Relaxed structures from a DFT study of Si substituting for Ru at the Σ5 (310)[001] symmetric tilt grain boundary in CsCl-type RuAl

They can include metastable forms and reference structures, such as a clean host or a free molecule. Learned potentials proposed many of the starting structures, and made any amorphous part.

A periodic cell (Al78Ru77Si), relaxed in r2SCAN with the first 24 atoms held:
156
Lattice="8.9491 0 0 0 9.4332 0 0 0 25.0331" pbc="T T T"
Ru 1.492 8.683 0.612
Ru 4.475 8.683 0.612
Ru 7.458 8.683 0.612
Al 0 4.099 0.861
Al 2.983 4.099 0.861
Al 5.966 4.099 0.861
Ru 1.492 5.923 1.692
Ru 4.475 5.923 1.692
Ru 7.458 5.923 1.692
Al 0 0.98 1.961
Al 2.983 0.98 1.961
Al 5.966 0.98 1.961
Al 0 8.631 23.527
Al 2.983 8.631 23.527
Al 5.966 8.631 23.527
Ru 1.492 3.82 23.87
Ru 4.475 3.82 23.87
Ru 7.458 3.82 23.87
Al 0 1.786 24.472
Al 2.983 1.786 24.472
Al 5.966 1.786 24.472
Ru 0 6.539 24.729
Ru 2.983 6.539 24.729
Ru 5.966 6.539 24.729
Ru 1.492 2.964 2.544
Ru 4.475 2.964 2.541
Ru 7.458 2.964 2.543
Al 0 7.755 2.628
Al 2.985 7.754 2.632
Al 5.965 7.754 2.632
Al 0 4.819 3.618
Al 2.983 4.822 3.618
Al 5.967 4.821 3.618
Ru 1.492 0.11 3.684
Ru 4.475 0.112 3.686
Ru 7.457 0.11 3.684
Al 0.001 2.041 4.535
Al 2.986 2.045 4.534
Al 5.965 2.045 4.534
Ru 1.49 6.731 4.484
Ru 4.475 6.729 4.488
Ru 7.459 6.731 4.484
Ru 1.491 3.889 5.482
Ru 4.475 3.897 5.48
Ru 7.46 3.889 5.482
Al 0 8.574 5.545
Al 2.983 8.572 5.545
Al 5.968 8.572 5.545
Ru 1.497 1.065 6.422
Ru 4.476 1.068 6.433
Ru 7.454 1.065 6.422
Al 0.001 5.812 6.367
Al 2.968 5.811 6.37
Al 5.984 5.811 6.369
Al 0.002 2.922 7.379
Al 2.992 2.933 7.374
Al 5.96 2.933 7.374
Ru 1.49 7.649 7.405
Ru 4.476 7.645 7.396
Ru 7.462 7.649 7.405
Ru 4.477 4.868 8.219
Al 0.002 0.135 8.284
Al 2.997 0.135 8.297
Al 5.956 0.135 8.297
Ru 1.466 4.853 8.259
Ru 7.488 4.853 8.258
Ru 1.511 2.022 9.296
Ru 7.443 2.022 9.295
Al 0.002 6.648 9.322
Al 2.981 6.656 9.28
Al 5.972 6.655 9.28
Ru 4.477 2.053 9.402
Al 2.971 4.005 9.975
Al 5.982 4.006 9.975
Al 0.002 3.926 10.142
Ru 1.494 8.533 10.18
Ru 4.477 8.516 10.178
Ru 7.46 8.532 10.18
Al 0.002 0.892 10.928
Al 2.98 0.845 11.006
Al 5.975 0.845 11.006
Ru 4.476 5.618 11.316
Ru 1.522 5.697 11.33
Ru 7.431 5.696 11.331
Al 0.002 7.738 11.983
Al 2.993 7.707 11.964
Al 5.961 7.708 11.964
Ru 3.203 2.967 12.148
Ru 5.749 2.967 12.147
Si 0.003 2.446 12.821
Ru 1.505 0.555 13.084
Ru 7.45 0.553 13.083
Ru 4.478 0.703 13.132
Al 0.003 5.286 13.305
Al 3.021 5.323 13.366
Al 5.932 5.323 13.366
Ru 1.527 3.491 14.197
Ru 7.427 3.492 14.194
Ru 4.476 3.462 14.309
Al 0.002 8.413 14.496
Al 3.005 8.393 14.503
Al 5.949 8.393 14.502
Ru 1.49 6.426 15.039
Ru 7.464 6.426 15.038
Al 2.967 1.619 15.139
Al 5.987 1.62 15.139
Ru 4.477 6.424 15.097
Al 0.002 1.654 15.264
Al 0.002 4.571 16.109
Al 2.974 4.596 16.156
Al 5.979 4.596 16.156
Ru 1.497 9.284 16.216
Ru 4.477 9.298 16.226
Ru 7.457 9.284 16.217
Ru 1.508 2.687 17.027
Ru 4.476 2.675 17.013
Ru 7.445 2.687 17.026
Al 0.002 7.356 17.053
Al 2.977 7.361 17.069
Al 5.976 7.361 17.069
Ru 1.486 5.525 18.007
Ru 4.476 5.53 18.019
Ru 7.466 5.525 18.007
Al 2.982 0.849 18.081
Al 5.971 0.849 18.081
Al 0.001 0.856 18.073
Al 0.001 3.612 18.894
Al 2.987 3.614 18.902
Al 5.963 3.614 18.902
Ru 1.487 8.364 18.956
Ru 4.475 8.361 18.954
Ru 7.463 8.364 18.956
Ru 1.49 1.787 19.935
Ru 4.475 1.787 19.936
Ru 7.46 1.787 19.935
Al 0.001 6.519 19.912
Al 2.979 6.521 19.912
Al 5.971 6.521 19.912
Ru 1.492 4.595 20.765
Ru 4.475 4.593 20.767
Ru 7.458 4.595 20.764
Al 0.001 9.3 20.824
Al 2.982 9.3 20.82
Al 5.968 9.299 20.82
Al 0 2.818 21.819
Al 2.981 2.817 21.82
Al 5.969 2.817 21.82
Ru 1.492 7.437 21.875
Ru 4.475 7.438 21.873
Ru 7.458 7.437 21.875
Al 0 5.479 22.534
Al 2.982 5.48 22.534
Al 5.967 5.48 22.534
Ru 1.492 0.948 22.702
Ru 4.475 0.948 22.702
Ru 7.457 0.948 22.702

A periodic cell (Al78Ru77Si), relaxed in r2SCAN with the first 24 atoms held:
156
Lattice="8.9491 0 0 0 9.4332 0 0 0 25.0331" pbc="T T T"
Ru 1.492 8.683 0.612
Ru 4.475 8.683 0.612
Ru 7.458 8.683 0.612
Al 0 4.099 0.861
Al 2.983 4.099 0.861
Al 5.966 4.099 0.861
Ru 1.492 5.923 1.692
Ru 4.475 5.923 1.692
Ru 7.458 5.923 1.692
Al 0 0.98 1.961
Al 2.983 0.98 1.961
Al 5.966 0.98 1.961
Al 0 8.631 23.527
Al 2.983 8.631 23.527
Al 5.966 8.631 23.527
Ru 1.492 3.82 23.87
Ru 4.475 3.82 23.87
Ru 7.458 3.82 23.87
Al 0 1.786 24.472
Al 2.983 1.786 24.472
Al 5.966 1.786 24.472
Ru 0 6.539 24.729
Ru 2.983 6.539 24.729
Ru 5.966 6.539 24.729
Ru 1.49 2.965 2.547
Ru 4.473 2.964 2.545
Ru 7.456 2.965 2.547
Al 2.982 7.755 2.633
Al 5.963 7.754 2.633
Al 8.947 7.756 2.631
Al 2.98 4.822 3.623
Al 5.963 4.822 3.622
Al 8.945 4.821 3.623
Ru 1.489 0.113 3.689
Ru 4.472 0.114 3.689
Ru 7.454 0.113 3.688
Al 2.98 2.047 4.539
Al 5.961 2.045 4.54
Al 8.943 2.044 4.54
Ru 1.485 6.733 4.487
Ru 4.47 6.731 4.492
Ru 7.453 6.733 4.489
Ru 1.484 3.892 5.49
Ru 4.47 3.896 5.489
Ru 7.452 3.891 5.492
Al 2.978 8.577 5.549
Al 8.94 8.578 5.548
Al 5.961 8.577 5.551
Ru 1.486 1.071 6.435
Ru 4.467 1.073 6.438
Ru 7.449 1.07 6.435
Al 2.967 5.814 6.373
Al 5.974 5.816 6.377
Al 8.937 5.814 6.373
Al 2.976 2.93 7.391
Al 5.955 2.927 7.398
Al 8.937 2.924 7.397
Ru 1.48 7.652 7.4
Ru 4.466 7.652 7.404
Ru 7.454 7.654 7.411
Ru 4.471 4.867 8.227
Al 5.949 0.148 8.305
Al 2.977 0.153 8.306
Al 8.939 0.151 8.304
Ru 1.46 4.853 8.251
Ru 7.468 4.853 8.271
Ru 7.44 2.017 9.335
Al 8.939 6.646 9.316
Al 2.963 6.661 9.279
Al 5.967 6.662 9.292
Ru 1.477 2.034 9.357
Ru 4.452 2.046 9.392
Al 2.969 4.003 9.985
Al 5.963 3.995 10.011
Al 8.939 3.938 10.127
Ru 1.472 8.545 10.15
Ru 4.459 8.537 10.171
Ru 7.458 8.54 10.183
Al 2.946 0.875 11.05
Al 5.956 0.851 11.01
Al 8.945 0.916 11.051
Ru 1.499 5.651 11.332
Ru 4.46 5.665 11.28
Ru 7.443 5.684 11.364
Al 2.947 7.742 11.938
Al 5.947 7.713 11.945
Al 0.026 7.722 11.958
Ru 5.753 2.937 12.202
Ru 3.007 3.031 12.217
Ru 0.403 2.934 12.493
Ru 1.472 0.242 13.073
Ru 4.473 0.673 13.136
Ru 7.429 0.7 13.098
Al 8.941 5.305 13.339
Al 3.089 5.42 13.329
Al 5.878 5.315 13.351
Ru 7.358 3.478 14.147
Ru 4.378 3.461 14.333
Si 1.697 3.593 14.409
Al 3.019 8.303 14.502
Al 8.912 8.322 14.495
Al 5.982 8.398 14.478
Al 0 1.598 14.998
Ru 7.447 6.386 15.039
Al 3.02 1.476 15.105
Al 5.959 1.618 15.131
Ru 1.507 6.303 15.06
Ru 4.502 6.412 15.142
Al 5.981 4.556 16.161
Al 8.868 4.613 16.183
Ru 1.486 9.262 16.177
Ru 4.496 9.254 16.225
Ru 7.469 9.287 16.196
Al 3.096 4.668 16.282
Ru 1.52 2.723 16.77
Ru 4.486 2.652 17.017
Ru 7.478 2.656 16.952
Al 2.978 7.365 17.099
Al 6.001 7.365 17.079
Al 8.947 7.357 17.071
Al 2.971 0.843 18.041
Al 0.027 0.859 18.028
Ru 1.487 5.511 18.006
Ru 7.454 5.524 18.035
Al 5.984 0.839 18.069
Ru 4.517 5.539 18.081
Al 0.013 3.591 18.853
Al 2.979 3.597 18.871
Al 5.989 3.579 18.881
Ru 1.491 8.37 18.959
Ru 4.479 8.365 18.961
Ru 7.475 8.371 18.955
Ru 1.497 1.788 19.901
Ru 4.471 1.782 19.923
Ru 7.479 1.781 19.912
Al 0.011 6.522 19.917
Al 2.972 6.526 19.921
Al 5.988 6.545 19.944
Ru 1.494 4.584 20.757
Ru 4.481 4.585 20.756
Ru 7.466 4.587 20.755
Al 0.007 9.301 20.823
Al 2.984 9.3 20.82
Al 5.973 9.306 20.82
Al 0.003 2.812 21.809
Al 2.986 2.813 21.812
Al 5.973 2.808 21.806
Ru 1.494 7.432 21.882
Ru 4.477 7.435 21.879
Ru 7.463 7.435 21.882
Al 0.004 5.472 22.531
Al 2.986 5.472 22.53
Al 5.971 5.471 22.532
Ru 4.476 0.947 22.701
Ru 7.459 0.948 22.699
Ru 1.493 0.95 22.691

A periodic cell (Al78Ru77Si), relaxed in r2SCAN with the first 24 atoms held:
156
Lattice="8.9491 0 0 0 9.4332 0 0 0 25.0331" pbc="T T T"
Ru 1.492 8.683 0.612
Ru 4.475 8.683 0.612
Ru 7.458 8.683 0.612
Al 0 4.099 0.861
Al 2.983 4.099 0.861
Al 5.966 4.099 0.861
Ru 1.492 5.923 1.692
Ru 4.475 5.923 1.692
Ru 7.458 5.923 1.692
Al 0 0.98 1.961
Al 2.983 0.98 1.961
Al 5.966 0.98 1.961
Al 0 8.631 23.527
Al 2.983 8.631 23.527
Al 5.966 8.631 23.527
Ru 1.492 3.82 23.87
Ru 4.475 3.82 23.87
Ru 7.458 3.82 23.87
Al 0 1.786 24.472
Al 2.983 1.786 24.472
Al 5.966 1.786 24.472
Ru 0 6.539 24.729
Ru 2.983 6.539 24.729
Ru 5.966 6.539 24.729
Ru 1.492 2.957 2.537
Ru 4.474 2.957 2.534
Ru 7.458 2.957 2.534
Al -0.001 7.752 2.624
Al 2.983 7.753 2.623
Al 5.967 7.753 2.623
Al 0 4.805 3.615
Al 2.983 4.806 3.613
Al 5.967 4.806 3.612
Ru 1.491 0.1 3.679
Ru 4.475 0.101 3.679
Ru 7.457 0.102 3.679
Al 0.001 2.029 4.531
Al 2.985 2.027 4.531
Al 5.966 2.028 4.53
Ru 1.491 6.715 4.472
Ru 4.474 6.718 4.471
Ru 7.457 6.717 4.473
Ru 1.495 3.869 5.476
Ru 4.477 3.868 5.474
Ru 7.455 3.868 5.475
Al 2.985 8.552 5.534
Al 5.965 8.552 5.536
Al 8.948 8.553 5.535
Al 2.996 5.796 6.344
Al 5.959 5.8 6.346
Al 8.947 5.796 6.345
Ru 1.495 1.037 6.42
Ru 4.476 1.035 6.423
Ru 7.455 1.039 6.421
Al 0.001 2.883 7.365
Al 2.996 2.881 7.376
Al 5.957 2.876 7.381
Ru 1.495 7.618 7.382
Ru 4.475 7.628 7.396
Ru 7.454 7.627 7.392
Ru 1.507 4.832 8.197
Ru 4.479 4.819 8.217
Ru 7.446 4.826 8.195
Al 2.993 0.108 8.294
Al 5.964 0.113 8.306
Al 8.944 0.109 8.279
Ru 1.502 1.974 9.327
Ru 7.46 1.998 9.347
Al 3.009 6.597 9.276
Al 5.962 6.617 9.275
Al 8.927 6.601 9.26
Ru 4.464 1.975 9.369
Al 0.02 3.974 9.907
Al 2.976 3.945 9.985
Al 5.97 3.939 9.979
Ru 1.49 8.426 10.144
Ru 4.477 8.484 10.195
Ru 7.462 8.484 10.182
Al 0.018 0.806 10.944
Al 2.945 0.744 11.029
Al 5.996 0.814 11.038
Ru 1.476 5.595 11.333
Ru 4.48 5.587 11.316
Ru 7.437 5.62 11.289
Al 3.006 7.582 11.949
Al 8.919 7.614 11.947
Al 5.951 7.635 11.955
Ru 8.735 3.01 12.06
Ru 2.992 2.847 12.15
Ru 5.99 2.93 12.199
Ru 4.521 0.635 13.141
Ru 7.632 0.689 13.145
Si 1.252 1.454 13.132
Al 2.996 5.266 13.355
Al 5.977 5.327 13.379
Al 8.907 5.298 13.364
Ru 4.481 3.463 14.207
Ru 1.456 3.51 14.271
Ru 7.436 3.476 14.252
Al 5.989 8.421 14.491
Al 0.015 8.455 14.493
Al 2.993 8.467 14.466
Ru 1.495 6.514 14.976
Ru 4.474 6.453 15.065
Ru 7.46 6.454 15.086
Al 3.017 1.709 15.238
Al 5.976 1.651 15.173
Al 8.896 1.731 15.343
Al 2.984 4.616 16.134
Al 5.959 4.621 16.136
Al 8.948 4.617 16.156
Ru 1.502 9.339 16.242
Ru 4.475 9.314 16.204
Ru 7.473 9.308 16.221
Ru 4.494 2.72 17.039
Al 2.989 7.385 17.046
Ru 1.505 2.709 17.058
Ru 7.423 2.728 17.073
Al 0.006 7.38 17.056
Al 5.962 7.388 17.068
Ru 1.497 5.557 18.004
Ru 4.47 5.552 18.009
Ru 7.458 5.552 18.017
Al 3.01 0.879 18.091
Al 5.961 0.859 18.08
Al 8.935 0.884 18.1
Al 0.003 3.639 18.914
Al 2.991 3.638 18.914
Al 5.955 3.651 18.932
Ru 1.494 8.384 18.953
Ru 4.473 8.379 18.96
Ru 7.458 8.38 18.96
Ru 1.494 1.801 19.947
Ru 4.48 1.803 19.947
Ru 7.451 1.805 19.949
Al 0.002 6.536 19.912
Al 2.984 6.535 19.912
Al 5.964 6.533 19.915
Ru 1.492 4.608 20.77
Ru 4.471 4.61 20.779
Ru 7.46 4.608 20.776
Al 0 9.313 20.824
Al 2.984 9.313 20.825
Al 5.966 9.309 20.825
Al 0.002 2.825 21.824
Al 2.983 2.825 21.824
Al 5.965 2.829 21.83
Ru 1.491 7.449 21.866
Ru 4.474 7.446 21.875
Ru 7.458 7.446 21.873
Al 0.003 5.489 22.537
Al 2.979 5.489 22.538
Al 5.967 5.489 22.539
Ru 1.492 0.951 22.705
Ru 4.475 0.952 22.704
Ru 7.457 0.951 22.705

A periodic cell (Al78Ru77Si), relaxed in r2SCAN with the first 24 atoms held:
156
Lattice="8.9491 0 0 0 9.4332 0 0 0 25.0331" pbc="T T T"
Ru 1.492 8.683 0.612
Ru 4.475 8.683 0.612
Ru 7.458 8.683 0.612
Al 0 4.099 0.861
Al 2.983 4.099 0.861
Al 5.966 4.099 0.861
Ru 1.492 5.923 1.692
Ru 4.475 5.923 1.692
Ru 7.458 5.923 1.692
Al 0 0.98 1.961
Al 2.983 0.98 1.961
Al 5.966 0.98 1.961
Al 0 8.631 23.527
Al 2.983 8.631 23.527
Al 5.966 8.631 23.527
Ru 1.492 3.82 23.87
Ru 4.475 3.82 23.87
Ru 7.458 3.82 23.87
Al 0 1.786 24.472
Al 2.983 1.786 24.472
Al 5.966 1.786 24.472
Ru 0 6.539 24.729
Ru 2.983 6.539 24.729
Ru 5.966 6.539 24.729
Ru 1.492 2.959 2.53
Ru 4.473 2.962 2.529
Ru 7.46 2.962 2.529
Al 0.002 7.748 2.635
Al 2.981 7.748 2.635
Al 5.966 7.747 2.636
Al 0.004 4.812 3.622
Al 2.979 4.812 3.622
Al 5.966 4.816 3.618
Ru 1.492 0.096 3.681
Ru 4.475 0.1 3.681
Ru 7.458 0.1 3.681
Al 0.012 2.04 4.519
Al 2.972 2.04 4.519
Al 5.967 2.063 4.485
Ru 1.492 6.724 4.514
Ru 4.467 6.714 4.489
Ru 7.465 6.714 4.49
Ru 1.492 3.878 5.486
Ru 4.473 3.875 5.479
Ru 7.46 3.875 5.48
Al 5.966 8.523 5.546
Al 0.003 8.547 5.554
Al 2.981 8.547 5.554
Ru 1.493 1.044 6.418
Ru 4.509 1.06 6.362
Ru 7.425 1.059 6.362
Al 0.008 5.787 6.39
Al 2.977 5.787 6.39
Al 5.966 5.788 6.369
Al 2.993 2.88 7.371
Al 5.966 2.876 7.388
Al 8.942 2.88 7.372
Ru 4.468 7.609 7.42
Ru 7.465 7.609 7.421
Ru 1.492 7.678 7.573
Al 3.115 0.19 8.158
Al 8.82 0.19 8.158
Ru 4.486 4.782 8.236
Ru 7.448 4.782 8.235
Al 5.967 0.101 8.27
Ru 1.492 4.783 8.264
Al 3.02 6.498 9.292
Al 8.914 6.497 9.292
Al 5.967 6.588 9.285
Ru 1.493 1.842 9.353
Ru 4.478 1.943 9.359
Ru 7.458 1.943 9.36
Si 1.493 8.594 9.804
Al 2.996 3.875 10.006
Al 5.967 3.927 10.023
Al 8.939 3.876 10.006
Ru 4.397 8.466 10.181
Ru 7.538 8.466 10.181
Al 5.968 0.769 11.024
Al 0.002 0.809 11.077
Al 2.985 0.808 11.076
Ru 4.454 5.631 11.323
Ru 7.48 5.631 11.323
Ru 1.493 5.485 11.39
Al 0.094 7.606 11.918
Al 2.891 7.606 11.919
Al 5.967 7.648 11.935
Ru 0.007 2.911 12.244
Ru 2.975 2.91 12.243
Ru 5.967 2.885 12.219
Ru 1.493 0.817 13.201
Ru 4.474 0.754 13.152
Ru 7.461 0.756 13.152
Al 3.009 5.345 13.408
Al 5.967 5.341 13.368
Al 8.926 5.346 13.408
Ru 1.492 3.54 14.241
Ru 4.484 3.51 14.23
Ru 7.45 3.51 14.23
Al 0.009 8.446 14.464
Al 2.977 8.446 14.464
Al 5.968 8.445 14.475
Ru 1.493 6.473 15.089
Ru 4.481 6.475 15.083
Ru 7.455 6.475 15.082
Al 2.991 1.687 15.177
Al 5.967 1.675 15.17
Al 8.945 1.687 15.177
Al 2.993 4.625 16.159
Al 5.968 4.625 16.152
Al 8.942 4.625 16.159
Ru 1.493 9.324 16.21
Ru 4.473 9.321 16.205
Ru 7.462 9.321 16.205
Ru 1.493 2.716 17.015
Ru 4.479 2.715 17.02
Ru 7.457 2.715 17.02
Al 0.002 7.401 17.064
Al 2.983 7.401 17.064
Al 5.968 7.404 17.067
Ru 1.493 5.558 18.022
Ru 4.478 5.56 18.022
Ru 7.458 5.56 18.022
Al 0 0.876 18.07
Al 2.986 0.876 18.07
Al 5.967 0.873 18.067
Al 0 3.636 18.897
Al 2.984 3.636 18.897
Al 5.967 3.637 18.9
Ru 1.492 8.388 18.955
Ru 4.474 8.389 18.955
Ru 7.459 8.389 18.955
Ru 1.492 1.806 19.932
Ru 4.476 1.806 19.933
Ru 7.458 1.805 19.933
Al 0 6.542 19.917
Al 2.984 6.541 19.917
Al 5.967 6.543 19.918
Ru 1.492 4.606 20.766
Ru 4.475 4.607 20.766
Ru 7.458 4.607 20.766
Al 0.001 9.316 20.822
Al 2.983 9.316 20.822
Al 5.966 9.316 20.822
Al 0 2.825 21.82
Al 2.983 2.825 21.82
Al 5.966 2.825 21.82
Ru 1.492 7.447 21.875
Ru 4.475 7.447 21.874
Ru 7.458 7.447 21.874
Al 0 5.486 22.535
Al 2.983 5.485 22.535
Al 5.966 5.486 22.535
Ru 1.492 0.952 22.702
Ru 4.475 0.952 22.702
Ru 7.458 0.952 22.702

A slab (Al78Ru77Si, net moment 5 μB), relaxed in r2SCAN with the first 24 atoms held:
156
Lattice="8.9491 0 0 0 9.4332 0 0 0 37.64" pbc="T T F"
Al 0.002 8.624 17.707
Al 2.985 8.624 17.707
Al 5.968 8.624 17.707
Ru 1.493 3.805 18.046
Ru 4.476 3.805 18.046
Ru 7.459 3.805 18.046
Al 0.002 1.776 18.647
Al 2.985 1.776 18.647
Al 5.968 1.776 18.647
Ru 0.002 6.536 18.913
Ru 2.985 6.536 18.913
Ru 5.968 6.536 18.913
Ru 1.493 8.679 19.827
Ru 4.476 8.679 19.827
Ru 7.459 8.679 19.827
Al 0.002 4.094 20.071
Al 2.985 4.094 20.071
Al 5.968 4.094 20.071
Ru 1.493 5.921 20.908
Ru 4.476 5.921 20.908
Ru 7.459 5.921 20.908
Al 0.002 0.979 21.171
Al 2.985 0.979 21.171
Al 5.968 0.979 21.171
Ru 3.089 2.668 6.471
Ru 5.867 2.667 6.472
Si 0.004 2.526 6.766
Ru 1.528 0.865 7.489
Ru 4.478 0.903 7.5
Ru 7.431 0.864 7.49
Al 2.991 5.421 7.624
Al 5.963 5.421 7.625
Al 0.004 5.44 7.674
Ru 1.49 3.592 8.339
Ru 7.465 3.592 8.337
Ru 4.477 3.567 8.352
Al 0.003 8.398 8.431
Al 2.994 8.388 8.458
Al 5.96 8.387 8.457
Ru 1.501 6.501 9.261
Ru 4.478 6.477 9.271
Ru 7.455 6.501 9.261
Al 0.003 1.711 9.415
Al 2.965 1.722 9.419
Al 5.989 1.723 9.418
Al 0.003 4.626 10.321
Al 2.972 4.621 10.325
Al 5.983 4.621 10.325
Ru 1.495 9.292 10.326
Ru 4.478 9.294 10.323
Ru 7.46 9.292 10.325
Ru 1.489 2.727 11.218
Ru 4.477 2.73 11.207
Ru 7.465 2.727 11.219
Al 0.003 7.413 11.226
Al 2.984 7.414 11.231
Al 5.971 7.413 11.231
Al 0.002 0.843 12.197
Al 2.986 0.847 12.198
Al 5.969 0.847 12.198
Ru 1.493 5.555 12.197
Ru 4.477 5.554 12.193
Ru 7.461 5.555 12.197
Al 0.002 3.64 13.095
Al 2.986 3.64 13.09
Al 5.966 3.64 13.09
Ru 1.494 8.381 13.125
Ru 4.477 8.383 13.124
Ru 7.459 8.381 13.125
Ru 1.494 1.788 14.084
Ru 4.476 1.789 14.084
Ru 7.458 1.788 14.084
Al 0.002 6.533 14.091
Al 2.986 6.531 14.09
Al 5.966 6.531 14.09
Ru 1.494 4.601 14.953
Ru 4.476 4.6 14.953
Ru 7.458 4.6 14.953
Al 0.002 9.311 14.996
Al 2.985 9.31 14.996
Al 5.967 9.311 14.996
Al 0.002 2.808 15.983
Al 2.985 2.809 15.985
Al 5.967 2.809 15.985
Ru 1.492 7.44 16.045
Ru 4.476 7.44 16.048
Ru 7.46 7.44 16.045
Al 0.001 5.479 16.719
Al 2.984 5.48 16.72
Al 5.967 5.48 16.72
Ru 1.493 0.943 16.872
Ru 4.477 0.942 16.874
Ru 7.46 0.943 16.872
Ru 1.493 2.959 21.758
Ru 4.476 2.959 21.757
Ru 7.46 2.959 21.758
Al 0.002 7.744 21.86
Al 2.985 7.744 21.86
Al 5.967 7.744 21.86
Al 0.002 4.818 22.831
Al 2.985 4.818 22.831
Al 5.968 4.818 22.831
Ru 1.493 0.104 22.896
Ru 4.476 0.104 22.896
Ru 7.459 0.104 22.896
Ru 1.493 6.716 23.721
Ru 4.476 6.716 23.721
Ru 7.459 6.716 23.721
Al 0.002 2.025 23.753
Al 2.985 2.025 23.753
Al 5.968 2.025 23.753
Ru 1.494 3.871 24.693
Ru 4.477 3.871 24.693
Ru 7.46 3.871 24.693
Al 0.002 8.561 24.753
Al 2.985 8.561 24.753
Al 5.968 8.561 24.753
Al 0.003 5.782 25.607
Al 2.986 5.782 25.607
Al 5.969 5.782 25.607
Ru 1.494 1.042 25.653
Ru 4.477 1.042 25.653
Ru 7.46 1.042 25.653
Al 0.003 2.914 26.589
Al 2.986 2.914 26.589
Al 5.969 2.914 26.589
Ru 1.494 7.639 26.611
Ru 4.477 7.639 26.612
Ru 7.46 7.639 26.611
Al 0.004 0.091 27.541
Al 2.987 0.091 27.541
Al 5.97 0.091 27.541
Ru 1.495 4.809 27.464
Ru 4.478 4.809 27.464
Ru 7.461 4.809 27.464
Ru 1.496 2.013 28.548
Ru 4.479 2.013 28.548
Ru 7.462 2.013 28.548
Al 0.003 6.653 28.464
Al 2.986 6.653 28.464
Al 5.969 6.653 28.464
Al 0.003 3.894 29.334
Al 2.986 3.894 29.334
Al 5.97 3.894 29.334
Ru 1.495 8.554 29.495
Ru 4.479 8.554 29.495
Ru 7.462 8.554 29.495
Al 0.003 0.944 30.169
Al 2.986 0.944 30.169
Al 5.969 0.944 30.169
Ru 1.496 5.667 30.341
Ru 4.479 5.667 30.341
Ru 7.462 5.667 30.341
Al 0.003 7.44 31.14
Al 2.986 7.44 31.14
Al 5.969 7.44 31.14
